Relaxed structures: monolayer ZrNCl on As(0001)

The learned potential PET-MAD placed the sheet on the contact. DFT then relaxed the sheet and the contact's outer planes.

The sheet on a slab of the contact (As72Cl26N26Zr26), relaxed in r2SCAN+rVV10:
150
Lattice="-3.6036 12.4834 0 -9.0091 -9.3626 0 0 0 33.0268" pbc="T T F"
As -6.006 -6.242 7.644
As -8.709 -3.641 7.644
As -5.105 -2.601 7.644
As -1.502 -1.56 7.644
As -7.808 0 7.644
As -4.204 1.04 7.644
As -0.601 2.081 7.644
As -10.511 2.601 7.644
As -6.907 3.641 7.644
As -3.303 4.681 7.644
As -6.006 7.282 7.644
As -2.402 8.322 7.644
As -7.508 -7.802 8.941
As -6.607 -4.161 8.941
As -3.003 -3.121 8.941
As -9.309 -1.56 8.941
As -5.706 -0.52 8.941
As -2.102 0.52 8.941
As -8.409 2.081 8.941
As -4.805 3.121 8.941
As -1.201 4.161 8.941
As -7.508 5.722 8.941
As -3.904 6.762 8.941
As -3.003 10.403 8.941
As -8.108 -5.722 11.293
As -4.505 -4.681 11.293
As -7.207 -2.081 11.293
As -3.604 -1.04 11.293
As 0 0 11.293
As -9.91 0.52 11.293
As -6.306 1.56 11.293
As -2.703 2.601 11.293
As -9.009 4.161 11.293
As -5.405 5.201 11.293
As -1.802 6.242 11.293
As -4.505 8.842 11.293
As -6.006 -6.242 12.572
As -8.709 -3.641 12.572
As -5.105 -2.601 12.572
As -1.502 -1.56 12.572
As -7.808 0 12.572
As -4.204 1.04 12.572
As -0.601 2.081 12.572
As -10.511 2.601 12.572
As -6.907 3.641 12.572
As -3.303 4.681 12.572
As -6.006 7.282 12.572
As -2.402 8.322 12.572
As -10.201 -5.216 14.899
As -6.594 -4.163 14.906
As -3.007 -3.119 14.922
As -9.309 -1.561 14.866
As -5.698 -0.506 14.896
As -2.103 0.521 14.916
As -8.415 2.092 14.902
As -4.8 3.124 14.921
As -11.113 4.677 14.921
As -7.508 5.722 14.94
As -3.911 6.751 14.906
As -3.02 10.402 14.896
As -8.1 -5.718 16.207
As -4.503 -4.672 16.229
As -10.797 -3.128 16.174
As -7.208 -2.066 16.173
As -3.608 -1.03 16.216
As -0.008 -0.009 16.216
As -9.922 0.512 16.171
As -6.315 1.566 16.203
As -2.693 2.599 16.217
As -9.02 4.157 16.226
As -5.398 5.195 16.228
As -4.504 8.832 16.205
Cl -9.364 -5.698 19.631
Cl -5.754 -5.708 19.623
Cl -7.557 -2.592 19.648
Cl -3.946 -2.588 19.625
Cl -9.332 0.538 19.649
Cl -5.738 0.523 19.633
Cl -2.14 0.54 19.618
Cl -11.14 3.662 19.625
Cl -7.533 3.655 19.624
Cl -3.946 3.667 19.624
Cl -5.745 6.794 19.623
Cl -2.146 6.798 19.647
Cl -3.931 9.916 19.632
Zr -7.546 -6.744 21.444
Zr -5.747 -3.624 21.447
Zr -3.942 -0.502 21.442
Zr -9.343 2.62 21.448
Zr -5.741 2.621 21.444
Zr -2.141 2.622 21.441
Zr -7.545 5.742 21.443
Zr -3.943 5.746 21.447
Zr -5.746 8.864 21.444
Zr -3.94 11.984 21.442
Zr -9.35 -3.621 21.453
Zr -11.148 -0.498 21.453
Zr -7.544 -0.502 21.454
N -9.348 -7.782 21.887
N -7.549 -4.666 21.894
N -9.348 -1.54 21.901
N -5.742 -1.545 21.894
N -2.14 -1.539 21.887
N -11.146 1.585 21.894
N -7.539 1.58 21.895
N -3.941 1.58 21.887
N -9.345 4.701 21.889
N -5.744 4.704 21.889
N -2.145 4.702 21.893
N -7.547 7.821 21.889
N -3.945 7.828 21.894
N -7.545 -6.746 23.608
N -9.349 -3.623 23.614
N -5.746 -3.624 23.61
N -11.15 -0.498 23.614
N -7.543 -0.501 23.614
N -3.942 -0.5 23.607
N -9.343 2.621 23.61
N -5.74 2.623 23.608
N -2.14 2.621 23.607
N -7.545 5.742 23.607
N -3.944 5.745 23.61
N -5.748 8.864 23.608
N -3.942 11.983 23.607
Zr -9.348 -7.783 24.06
Zr -7.547 -4.665 24.064
Zr -9.348 -1.54 24.068
Zr -5.742 -1.543 24.064
Zr -2.141 -1.539 24.06
Zr -11.148 1.583 24.064
Zr -7.541 1.581 24.064
Zr -3.94 1.58 24.06
Zr -9.346 4.701 24.062
Zr -5.744 4.703 24.061
Zr -2.143 4.701 24.063
Zr -7.547 7.821 24.061
Zr -3.945 7.825 24.064
Cl -9.348 -5.705 25.866
Cl -5.744 -5.704 25.867
Cl -7.545 -2.583 25.869
Cl -3.943 -2.58 25.866
Cl -9.346 0.542 25.869
Cl -5.74 0.542 25.867
Cl -2.14 0.54 25.865
Cl -11.149 3.66 25.866
Cl -7.543 3.662 25.867
Cl -3.941 3.662 25.866
Cl -5.746 6.783 25.867
Cl -2.142 6.782 25.869
Cl -3.945 9.905 25.867

The sheet on a slab of the contact (As96Cl26N26Zr26), relaxed in r2SCAN+rVV10:
174
Lattice="-3.6036 12.4834 0 -9.0091 -9.3626 0 0 0 37.2545" pbc="T T F"
As -7.508 -7.802 8.07
As -6.607 -4.161 8.07
As -3.003 -3.121 8.07
As -9.309 -1.56 8.07
As -5.706 -0.52 8.07
As -2.102 0.52 8.07
As -8.409 2.081 8.07
As -4.805 3.121 8.07
As -1.201 4.161 8.07
As -7.508 5.722 8.07
As -3.904 6.762 8.07
As -3.003 10.403 8.07
As -8.108 -5.722 9.367
As -4.505 -4.681 9.367
As -7.207 -2.081 9.367
As -3.604 -1.04 9.367
As 0 0 9.367
As -9.91 0.52 9.367
As -6.306 1.56 9.367
As -2.703 2.601 9.367
As -9.009 4.161 9.367
As -5.405 5.201 9.367
As -1.802 6.242 9.367
As -4.505 8.842 9.367
As -6.006 -6.242 11.712
As -8.709 -3.641 11.712
As -5.105 -2.601 11.712
As -1.502 -1.56 11.712
As -7.808 0 11.712
As -4.204 1.04 11.712
As -0.601 2.081 11.712
As -10.511 2.601 11.712
As -6.907 3.641 11.712
As -3.303 4.681 11.712
As -6.006 7.282 11.712
As -2.402 8.322 11.712
As -7.508 -7.802 12.991
As -6.607 -4.161 12.991
As -3.003 -3.121 12.991
As -9.309 -1.56 12.991
As -5.706 -0.52 12.991
As -2.102 0.52 12.991
As -8.409 2.081 12.991
As -4.805 3.121 12.991
As -1.201 4.161 12.991
As -7.508 5.722 12.991
As -3.904 6.762 12.991
As -3.003 10.403 12.991
As -8.108 -5.722 15.378
As -4.505 -4.681 15.378
As -7.207 -2.081 15.378
As -3.604 -1.04 15.378
As 0 0 15.378
As -9.91 0.52 15.378
As -6.306 1.56 15.378
As -2.703 2.601 15.378
As -9.009 4.161 15.378
As -5.405 5.201 15.378
As -1.802 6.242 15.378
As -4.505 8.842 15.378
As -6.006 -6.242 16.656
As -8.709 -3.641 16.656
As -5.105 -2.601 16.656
As -1.502 -1.56 16.656
As -7.808 0 16.656
As -4.204 1.04 16.656
As -0.601 2.081 16.656
As -10.511 2.601 16.656
As -6.907 3.641 16.656
As -3.303 4.681 16.656
As -6.006 7.282 16.656
As -2.402 8.322 16.656
As -9.309 -1.562 18.946
As -10.201 -5.216 18.979
As -6.594 -4.163 18.986
As -3.007 -3.119 19.003
As -5.698 -0.505 18.976
As -2.103 0.521 18.997
As -8.414 2.092 18.982
As -4.8 3.124 19.001
As -11.113 4.677 19.001
As -7.508 5.722 19.021
As -3.91 6.751 18.987
As -3.02 10.402 18.976
As -9.922 0.512 20.249
As -8.1 -5.718 20.287
As -4.503 -4.671 20.309
As -10.796 -3.128 20.254
As -7.207 -2.065 20.252
As -3.608 -1.029 20.296
As -0.008 -0.009 20.295
As -6.316 1.567 20.282
As -2.693 2.599 20.297
As -9.02 4.157 20.305
As -5.398 5.195 20.308
As -4.504 8.832 20.285
Cl -9.372 -5.687 23.705
Cl -5.762 -5.697 23.698
Cl -7.566 -2.58 23.723
Cl -3.955 -2.577 23.699
Cl -9.34 0.549 23.724
Cl -5.746 0.535 23.708
Cl -2.148 0.551 23.692
Cl -11.148 3.673 23.699
Cl -7.541 3.666 23.699
Cl -3.954 3.678 23.698
Cl -5.753 6.805 23.697
Cl -2.154 6.809 23.721
Cl -3.939 9.928 23.706
Zr -7.554 -6.733 25.517
Zr -9.358 -3.61 25.526
Zr -5.755 -3.613 25.521
Zr -11.157 -0.486 25.527
Zr -7.552 -0.491 25.527
Zr -3.951 -0.49 25.515
Zr -9.351 2.632 25.521
Zr -5.749 2.633 25.517
Zr -2.149 2.633 25.514
Zr -7.553 5.753 25.516
Zr -3.951 5.757 25.52
Zr -5.754 8.875 25.517
Zr -3.949 11.995 25.515
N -9.356 -7.771 25.96
N -7.557 -4.655 25.968
N -9.356 -1.529 25.975
N -5.75 -1.534 25.968
N -2.148 -1.528 25.961
N -11.154 1.596 25.968
N -7.547 1.592 25.969
N -3.949 1.591 25.961
N -9.353 4.712 25.963
N -5.752 4.715 25.963
N -2.153 4.714 25.967
N -7.556 7.832 25.963
N -3.953 7.839 25.968
N -7.553 -6.735 27.681
N -9.357 -3.611 27.687
N -5.754 -3.613 27.684
N -11.158 -0.486 27.688
N -7.552 -0.489 27.688
N -3.95 -0.489 27.68
N -9.351 2.632 27.684
N -5.748 2.634 27.682
N -2.148 2.632 27.68
N -7.553 5.753 27.681
N -3.952 5.757 27.683
N -5.756 8.876 27.681
N -3.95 11.995 27.68
Zr -9.356 -7.772 28.133
Zr -7.555 -4.654 28.138
Zr -9.356 -1.529 28.142
Zr -5.75 -1.531 28.137
Zr -2.149 -1.528 28.134
Zr -11.157 1.595 28.137
Zr -7.549 1.593 28.138
Zr -3.948 1.592 28.133
Zr -9.354 4.712 28.135
Zr -5.752 4.714 28.135
Zr -2.151 4.712 28.137
Zr -7.555 7.833 28.135
Zr -3.953 7.837 28.138
Cl -9.356 -5.694 29.94
Cl -5.752 -5.693 29.94
Cl -7.553 -2.572 29.942
Cl -3.951 -2.569 29.94
Cl -9.354 0.553 29.942
Cl -5.748 0.553 29.94
Cl -2.148 0.552 29.938
Cl -11.157 3.672 29.939
Cl -7.551 3.674 29.94
Cl -3.949 3.673 29.939
Cl -5.754 6.795 29.94
Cl -2.15 6.794 29.942
Cl -3.953 9.917 29.94
